Relaxed point defects in CaBN (Cmcm)

Each is one defect in a periodic cell, named by the atoms that it adds and removes. Nearby atoms may have rearranged, and its site needn't be the most stable one. Unless it was free, the lattice is the bulk crystal's, which may come from another functional.

One N vacancy (B24Ca24N23), relaxed in r2SCAN:
71
Lattice="5.429 -6.1944 -6.7191 -5.429 -6.1944 -6.7191 -5.429 6.1944 -6.7191" pbc="T T T"
B -3.636 -5.655 -17.637
N -3.645 -4.267 -17.648
N -3.626 -8.091 -15.97
B -3.63 -6.706 -15.977
Ca -5.429 -4.314 -15.968
Ca -1.86 -8.04 -14.301
B -3.638 -5.666 -14.303
N -3.629 -4.288 -14.298
Ca -7.29 -1.898 -14.24
Ca -3.568 -1.898 -14.24
Ca 0 -10.664 -12.598
N -3.623 -8.076 -12.598
B 0 -6.811 -12.598
B -3.653 -6.706 -12.598
Ca -5.429 -4.3 -12.598
Ca -1.923 -4.273 -12.598
N -9.075 -1.899 -12.598
N -5.429 -1.915 -12.598
N -1.783 -1.899 -12.598
B -9.103 -0.513 -12.598
B -5.429 -0.523 -12.598
B -1.755 -0.513 -12.598
B 0 -5.641 -11.485
Ca -7.29 -1.898 -10.956
Ca -3.568 -1.898 -10.956
B -5.429 0.526 -10.965
Ca -1.86 -8.04 -10.896
Ca 1.86 -8.04 -10.896
B -3.638 -5.666 -10.893
N 0 -4.418 -10.939
N -3.629 -4.288 -10.898
Ca 0 -1.877 -10.909
B -1.793 0.539 -10.918
N -5.429 1.937 -10.926
N -1.784 1.928 -10.929
B -5.429 -0.583 -9.666
N -1.803 -1.897 -9.251
N -5.429 -1.847 -9.272
B -1.799 -0.512 -9.258
Ca -7.219 1.858 -9.261
Ca -3.639 1.858 -9.261
N -3.626 -8.091 -9.227
N 0 -8.042 -9.206
B -3.63 -6.706 -9.219
Ca -5.429 -4.314 -9.228
Ca -1.79 -4.336 -9.217
Ca 1.79 -4.336 -9.217
B 0 -6.777 -8.811
B -3.636 -5.655 -7.559
B 3.636 -5.655 -7.559
N 0 -4.257 -7.552
Ca 0 -1.904 -7.562
Ca -3.569 -1.846 -7.582
B -1.791 0.529 -7.584
N -1.8 1.906 -7.579
Ca -5.429 4.317 -7.568
B 0 -5.668 -7.513
N -3.645 -4.267 -7.549
N 3.645 -4.267 -7.549
N -5.429 1.777 -7.538
B -5.429 0.554 -6.992
Ca -1.791 -4.323 -5.879
Ca 1.791 -4.323 -5.879
N -1.806 -1.882 -5.879
B -1.776 -0.511 -5.879
Ca -3.506 1.921 -5.879
Ca 0 -1.904 -4.197
B -1.791 0.529 -4.174
N -1.8 1.906 -4.179
N -1.803 -1.897 -2.508
B -1.799 -0.512 -2.5
